Relaxed point defects in HgTe (P3221)

Each is one defect in a periodic cell, named by the atoms that it adds and removes. Nearby atoms may have rearranged, and its site needn't be the most stable one. Unless it was free, the lattice is the bulk crystal's, which may come from another functional.

Hg in place of one Te atom (Hg28Te26, charge -2), relaxed in r2SCAN+rVV10:
54
Lattice="6.8368 -3.9472 -10.2835 0 7.8945 -10.2835 6.8368 3.9472 10.2835" pbc="T T T"
Te 5.797 2.119 -15.434
Hg 6.185 0.006 -13.719
Hg 3.936 4.007 -13.647
Hg 8.112 4.173 -13.554
Te 5.935 5.682 -12.093
Te 10.376 5.803 -12.031
Te 8.079 1.886 -11.945
Hg 8.32 -1.264 -10.383
Hg 8.34 6.591 -10.369
Hg 12.836 6.575 -10.387
Hg 6.004 2.557 -10.257
Hg 3.935 7.027 -9.993
Hg 1.384 7.929 -8.687
Te 6.715 0.042 -8.579
Te 8.965 3.996 -8.593
Te 4.398 4.054 -8.578
Te 6.705 7.913 -8.609
Te 11.169 7.922 -8.592
Hg 3.855 8.541 -7.07
Hg 3.858 1.566 -6.977
Hg 8.558 9.105 -6.967
Hg 6.064 -2.564 -6.907
Hg 1.566 5.192 -6.852
Hg 8.259 1.548 -6.835
Hg 10.539 5.359 -6.794
Hg 5.989 5.311 -6.72
Te 8.214 -1.849 -5.336
Te 3.57 -1.82 -5.144
Te 1.269 2.073 -5.086
Te 5.809 2.116 -5.103
Te 10.359 2.143 -5.124
Te 3.464 6.064 -5.109
Te 8.056 6.106 -5.093
Hg 6.281 -0.199 -3.657
Hg 10.805 -0.169 -3.691
Hg 3.551 3.881 -3.385
Hg 8.478 3.948 -3.428
Hg 6.233 8.089 -3.195
Te 8.077 1.858 -1.684
Te 12.64 1.857 -1.693
Te 5.746 5.806 -1.704
Te 10.367 5.811 -1.689
Te 3.548 1.737 -1.62
Te 8.214 9.705 -1.552
Hg 10.545 2.559 -0.056
Hg 6.007 2.597 -0.032
Hg 8.186 6.33 -0.045
Hg 3.759 6.298 0.171
Te 9.011 3.999 1.733
Te 6.7 7.935 1.693
Te 4.439 3.885 1.816
Hg 6.081 5.44 3.403
Te 5.933 2.153 5.17
Hg 8.106 3.63 6.63

Hg in place of one Te atom (Hg28Te26), loosely relaxed in r2SCAN+rVV10:
54
Lattice="6.8368 -3.9472 -10.2835 0 7.8945 -10.2835 6.8368 3.9472 10.2835" pbc="T T T"
Te 5.718 2.162 -15.387
Hg 8.493 3.904 -13.777
Te 10.435 5.705 -12.154
Te 8.018 1.89 -11.938
Te 5.634 5.924 -11.825
Hg 8.243 6.144 -10.542
Hg 8.182 -1.195 -10.422
Hg 5.931 2.602 -10.3
Hg 12.725 6.593 -10.308
Hg 4.098 7.024 -9.724
Hg 1.403 7.98 -8.751
Te 6.594 0.047 -8.568
Te 9 3.962 -8.6
Te 7.227 7.931 -8.624
Te 11.043 7.942 -8.584
Te 4.38 4.031 -8.526
Hg 4.333 8.325 -7.306
Hg 6.087 -2.672 -6.998
Hg 6.254 5.206 -6.956
Hg 8.338 1.331 -6.923
Hg 3.696 1.569 -6.805
Hg 10.565 5.38 -6.846
Hg 1.393 5.209 -6.721
Te 8.048 -1.901 -5.223
Te 10.299 2.109 -5.195
Te 1.162 2.12 -5.128
Te 5.771 2.099 -5.063
Te 3.441 6.07 -5.143
Te 8.059 6.101 -5.133
Te 3.597 -1.755 -5.041
Hg 6.254 -0.169 -3.545
Hg 10.522 -0.034 -3.526
Hg 1.702 0.016 -3.402
Hg 4.107 3.934 -3.395
Hg 8.292 3.978 -3.431
Hg 12.795 3.979 -3.415
Hg 10.525 7.991 -3.311
Hg 6.277 8.063 -3.309
Te 8.075 1.863 -1.73
Te 12.54 1.864 -1.718
Te 5.795 5.835 -1.698
Te 10.288 5.833 -1.672
Te 3.455 1.842 -1.603
Te 8.048 9.824 -1.608
Hg 10.493 2.533 0.001
Hg 6.12 2.488 0.088
Hg 3.669 6.2 0.062
Hg 8.251 6.485 0.06
Te 4.403 3.848 1.734
Te 6.628 7.962 1.709
Te 8.979 4.024 1.758
Hg 6.016 5.312 3.412
Hg 8.213 1.719 3.68
Te 5.627 1.967 4.954

Hg in place of one Te atom (Hg28Te26, charge -3, atomic moments summing to 0.6 μB), loosely relaxed in r2SCAN+rVV10:
54
Lattice="6.8368 -3.9472 -10.2835 0 7.8945 -10.2835 6.8368 3.9472 10.2835" pbc="T T T"
Te 5.793 2.101 -15.418
Hg 6.202 -0.024 -13.728
Hg 3.932 3.994 -13.633
Hg 8.07 4.108 -13.538
Te 5.942 5.686 -12.118
Te 10.388 5.792 -12.048
Te 8.064 1.834 -11.927
Hg 8.377 6.642 -10.369
Hg 12.829 6.512 -10.344
Hg 8.228 -1.572 -10.224
Hg 6.025 2.539 -10.184
Hg 3.966 7.048 -10.006
Te 8.97 4.011 -8.616
Te 4.368 4.093 -8.601
Hg 1.423 7.888 -8.616
Te 6.662 7.901 -8.626
Te 11.181 7.928 -8.588
Te 6.693 0.061 -8.539
Hg 3.942 8.537 -7.054
Hg 3.885 1.617 -7.018
Hg 1.478 5.497 -7.014
Hg 8.55 9.132 -7.016
Hg 6.083 -2.548 -6.9
Hg 8.24 1.609 -6.833
Hg 10.54 5.394 -6.819
Hg 5.883 5.344 -6.65
Te 8.257 -1.902 -5.318
Te 3.566 -1.836 -5.136
Te 1.31 2.111 -5.11
Te 5.81 2.135 -5.084
Te 10.372 2.143 -5.139
Te 3.404 6.027 -5.082
Te 8.05 6.097 -5.119
Hg 6.305 -0.206 -3.697
Hg 10.81 -0.17 -3.701
Hg 3.617 3.857 -3.363
Hg 8.509 3.959 -3.427
Hg 6.297 8.091 -3.209
Te 5.736 5.806 -1.752
Te 12.627 1.829 -1.714
Te 8.069 1.857 -1.694
Te 10.359 5.807 -1.664
Te 3.539 1.726 -1.596
Te 8.224 9.748 -1.538
Hg 5.978 2.582 -0.054
Hg 10.548 2.586 -0.086
Hg 8.157 6.334 -0.05
Hg 3.757 6.282 0.15
Te 9.028 3.989 1.737
Te 6.636 7.889 1.673
Te 4.452 3.912 1.809
Hg 6.108 5.433 3.413
Te 5.987 2.168 5.167
Hg 8.1 3.675 6.626

Hg in place of one Te atom (Hg28Te26, charge -1, atomic moments summing to 0.7 μB), relaxed in r2SCAN+rVV10:
54
Lattice="6.8368 -3.9472 -10.2835 0 7.8945 -10.2835 6.8368 3.9472 10.2835" pbc="T T T"
Te 5.781 2.119 -15.437
Hg 6.137 0.009 -13.719
Hg 3.915 4.013 -13.64
Hg 8.09 4.131 -13.554
Te 10.382 5.776 -12.05
Te 8.062 1.898 -11.951
Te 5.827 5.809 -12.001
Hg 8.303 -1.258 -10.381
Hg 8.358 6.535 -10.381
Hg 12.759 6.514 -10.411
Hg 5.984 2.515 -10.244
Hg 3.91 7.012 -9.868
Hg 1.266 7.958 -8.733
Te 6.709 0.032 -8.557
Te 8.963 3.983 -8.597
Te 4.414 4.054 -8.573
Te 6.838 7.918 -8.578
Te 11.149 7.92 -8.599
Hg 3.844 8.566 -7.189
Hg 3.837 1.528 -6.955
Hg 6.007 -2.56 -6.877
Hg 8.299 1.515 -6.855
Hg 1.549 5.207 -6.836
Hg 10.543 5.357 -6.817
Hg 6.038 5.295 -6.745
Te 8.179 -1.899 -5.29
Te 3.586 -1.789 -5.114
Te 1.236 2.067 -5.128
Te 5.802 2.117 -5.11
Te 10.364 2.126 -5.131
Te 3.467 6.083 -5.121
Te 8.074 6.085 -5.089
Hg 10.807 -0.179 -3.695
Hg 6.277 -0.141 -3.601
Hg 3.703 3.898 -3.399
Hg 8.462 3.934 -3.426
Hg 6.226 8.031 -3.25
Te 8.085 1.846 -1.692
Te 12.633 1.864 -1.696
Te 5.768 5.801 -1.688
Te 10.368 5.819 -1.683
Te 3.519 1.759 -1.634
Te 8.181 9.752 -1.597
Hg 6.016 2.573 -0.041
Hg 10.545 2.552 -0.047
Hg 8.223 6.383 -0.031
Hg 3.763 6.33 0.145
Te 9.003 4.005 1.715
Te 6.706 7.952 1.687
Te 4.423 3.877 1.773
Hg 8.593 1.289 3.352
Hg 6.058 5.387 3.385
Te 5.853 2.059 5.107
Hg 8.102 3.704 6.66

One interstitial Te atom (Hg27Te28, charge -2), relaxed in r2SCAN+rVV10:
55
Lattice="6.8368 -3.9472 -10.2835 0 7.8945 -10.2835 6.8368 3.9472 10.2835" pbc="T T T"
Hg 6.253 5.072 -17.424
Te 5.737 2.095 -15.444
Hg 8.362 3.869 -13.652
Hg 3.955 4.036 -13.736
Hg 6.097 0.105 -13.543
Te 10.326 5.597 -12.053
Te 8.116 1.731 -11.956
Te 5.738 5.785 -11.895
Hg 8.235 -1.33 -10.435
Hg 3.333 5.737 -10.406
Hg 6.091 2.521 -10.27
Hg 8.447 6.468 -10.225
Te 11.148 7.829 -8.723
Te 6.728 7.977 -8.725
Te 8.967 3.875 -8.637
Te 1.571 7.077 -8.559
Te 6.679 -0.031 -8.532
Te 4.481 3.856 -8.489
Hg 8.771 1.2 -7.235
Hg 6.018 5.676 -7.049
Hg 10.524 5.354 -6.896
Hg 3.701 1.317 -6.734
Hg 1.465 5.002 -6.458
Te 3.589 -1.864 -5.333
Te 8.113 6.091 -5.259
Te 5.929 1.975 -5.222
Te 3.668 6.308 -5.157
Te 10.357 2.101 -5.136
Te 1.361 2.374 -5.104
Te 7.717 -1.87 -4.981
Hg 4.364 3.978 -3.829
Hg 5.932 7.867 -3.667
Hg 1.935 0.015 -3.486
Hg 8.535 3.983 -3.505
Hg 10.367 0.128 -3.148
Hg 5.786 0.195 -3.09
Te 7.995 9.583 -1.955
Te 3.538 2.025 -1.917
Te 5.95 5.642 -1.862
Te 8.206 1.821 -1.763
Te 12.648 1.779 -1.708
Te 10.372 5.83 -1.748
Hg 6.024 3.009 -0.408
Hg 6.039 10.429 -0.164
Hg 10.652 2.569 0.046
Hg 8.289 6.424 -0.014
Hg 4.117 6.74 -0.022
Te 6.582 7.879 1.59
Te 3.383 1.329 1.659
Te 8.959 3.977 1.691
Te 4.573 4.238 1.721
Hg 8.099 1.419 3.55
Hg 6.072 5.625 3.584
Hg 3.48 1.999 4.338
Te 6.001 2.481 5.302

One interstitial Te atom (Hg27Te28), relaxed in r2SCAN+rVV10:
55
Lattice="6.8368 -3.9472 -10.2835 0 7.8945 -10.2835 6.8368 3.9472 10.2835" pbc="T T T"
Hg 6.213 5.128 -17.433
Te 5.736 2.055 -15.407
Hg 8.451 3.836 -13.708
Hg 3.784 4.004 -13.698
Te 10.276 5.732 -12.059
Te 8.046 1.764 -11.949
Te 5.717 5.775 -11.889
Hg 8.327 -1.103 -10.461
Hg 6.021 2.553 -10.275
Hg 3.457 5.949 -10.29
Hg 8.349 6.52 -10.266
Te 1.567 7.278 -8.693
Te 11.16 7.826 -8.691
Te 6.67 7.98 -8.689
Te 6.634 -0.022 -8.588
Te 8.979 3.904 -8.628
Te 4.434 3.86 -8.466
Hg 8.429 1.268 -6.985
Hg 10.721 5.269 -7.017
Hg 6.037 5.59 -7.035
Hg 3.723 1.402 -6.703
Hg 1.394 5.281 -6.571
Te 3.579 -1.894 -5.28
Te 8.14 6.025 -5.281
Te 10.395 2.02 -5.233
Te 3.588 6.167 -5.164
Te 5.898 2.024 -5.13
Te 7.653 -1.903 -4.969
Te 1.303 2.176 -5.049
Hg 6.378 7.824 -3.695
Hg 4.063 3.943 -3.638
Hg 1.85 -0.07 -3.526
Hg 8.549 3.93 -3.544
Hg 12.86 3.926 -3.36
Hg 10.751 0.083 -3.295
Hg 5.781 0.11 -3.168
Te 8.076 9.619 -1.891
Te 8.189 1.849 -1.769
Te 3.538 1.953 -1.826
Te 5.858 5.879 -1.795
Te 12.645 1.788 -1.678
Te 10.356 5.806 -1.73
Hg 6.308 3.008 -0.211
Hg 5.988 10.36 -0.175
Hg 3.82 6.657 -0.141
Hg 10.592 2.525 0.009
Hg 8.295 6.43 -0.001
Te 4.666 4.21 1.582
Te 3.38 1.49 1.717
Te 9.035 3.988 1.724
Te 6.721 7.913 1.716
Hg 8.251 1.379 3.424
Hg 6.202 5.53 3.415
Hg 3.411 1.935 4.402
Te 5.965 2.311 5.271

One interstitial Te atom (Hg27Te28, charge +2), relaxed in r2SCAN+rVV10:
55
Lattice="6.8368 -3.9472 -10.2835 0 7.8945 -10.2835 6.8368 3.9472 10.2835" pbc="T T T"
Hg 6.145 5.25 -17.164
Te 5.787 2.023 -15.443
Hg 8.438 3.956 -13.702
Te 6.01 5.53 -12.264
Te 8.051 1.818 -11.996
Te 10.447 5.745 -11.995
Hg 3.7 5.747 -10.649
Hg 8.2 6.259 -10.448
Hg 5.992 2.435 -10.274
Hg 10.423 2.563 -10.303
Hg 12.881 6.566 -10.262
Hg 8.126 -1.271 -10.221
Te 6.539 0.09 -8.478
Te 4.423 3.954 -8.545
Te 8.883 3.962 -8.53
Te 11.259 7.881 -8.515
Te 2.41 8.165 -8.517
Te 6.95 7.607 -8.328
Hg 1.624 5.12 -6.871
Hg 10.63 5.195 -6.856
Hg 8.288 1.368 -6.817
Hg 3.615 1.549 -6.664
Hg 5.959 5.286 -6.679
Te 3.54 -1.901 -5.166
Te 3.475 6.143 -5.18
Te 8.032 -1.781 -5.122
Te 1.153 2.136 -5.137
Te 10.26 2.09 -5.064
Te 5.759 2.136 -5.027
Te 8.073 5.91 -5.017
Hg 1.711 -0.119 -3.603
Hg 10.676 7.706 -3.605
Hg 6.292 7.822 -3.614
Hg 5.821 -0.066 -3.419
Hg 4.112 4.094 -3.415
Hg 10.704 0.014 -3.338
Hg 8.442 3.8 -3.303
Hg 12.852 3.938 -3.347
Te 3.111 1.985 -1.895
Te 12.608 1.793 -1.689
Te 10.343 5.755 -1.679
Te 5.702 5.908 -1.682
Te 8.08 9.781 -1.662
Te 7.928 1.795 -1.494
Hg 8.352 6.673 -0.084
Hg 10.499 2.314 -0.007
Hg 6.456 3.407 0.126
Te 4.727 0.601 0.258
Te 9.082 4.016 1.686
Te 4.375 4.11 1.725
Te 6.709 7.955 1.665
Hg 8.212 1.814 3.336
Hg 5.97 5.501 3.431
Hg 3.662 1.775 3.747
Te 5.947 2.22 5.192

One interstitial Te atom (Hg27Te28, charge +1, atomic moments summing to 0.6 μB), relaxed in r2SCAN+rVV10:
55
Lattice="6.8368 -3.9472 -10.2835 0 7.8945 -10.2835 6.8368 3.9472 10.2835" pbc="T T T"
Te 5.74 2.062 -15.418
Hg 8.442 3.828 -13.717
Hg 3.799 3.996 -13.694
Te 10.266 5.743 -12.072
Te 8.041 1.777 -11.953
Te 5.716 5.809 -11.904
Hg 8.28 -1.148 -10.491
Hg 6.012 2.565 -10.294
Hg 3.45 5.951 -10.313
Hg 8.334 6.471 -10.27
Te 1.564 7.299 -8.711
Te 11.172 7.839 -8.69
Te 6.731 7.977 -8.656
Te 6.675 -0.031 -8.577
Te 8.978 3.902 -8.613
Te 4.43 3.882 -8.485
Hg 6.14 -2.704 -7.096
Hg 8.446 1.258 -6.953
Hg 10.722 5.259 -7.007
Hg 6.054 5.569 -7.031
Hg 3.727 1.395 -6.727
Hg 1.382 5.284 -6.572
Te 8.137 6.025 -5.268
Te 3.598 -1.868 -5.234
Te 10.4 2.044 -5.213
Te 3.579 6.18 -5.174
Te 5.874 2.066 -5.132
Te 1.318 2.18 -5.065
Te 7.683 -1.889 -4.967
Hg 6.378 7.81 -3.681
Hg 4.052 3.966 -3.626
Hg 1.812 -0.048 -3.512
Hg 8.511 3.938 -3.528
Hg 12.873 3.926 -3.38
Hg 10.739 0.079 -3.316
Hg 5.812 0.143 -3.18
Te 8.055 9.645 -1.884
Te 8.181 1.849 -1.765
Te 3.524 1.972 -1.808
Te 5.843 5.878 -1.784
Te 12.65 1.793 -1.69
Te 10.366 5.798 -1.735
Hg 6.286 2.941 -0.183
Hg 5.919 10.304 -0.189
Hg 3.795 6.648 -0.145
Hg 10.6 2.521 -0.001
Hg 8.301 6.424 -0.021
Te 4.661 4.211 1.583
Te 3.45 1.411 1.711
Te 9.038 3.984 1.711
Te 6.748 7.916 1.704
Hg 8.328 1.392 3.421
Hg 6.191 5.529 3.425
Hg 3.418 1.918 4.413
Te 5.99 2.279 5.248
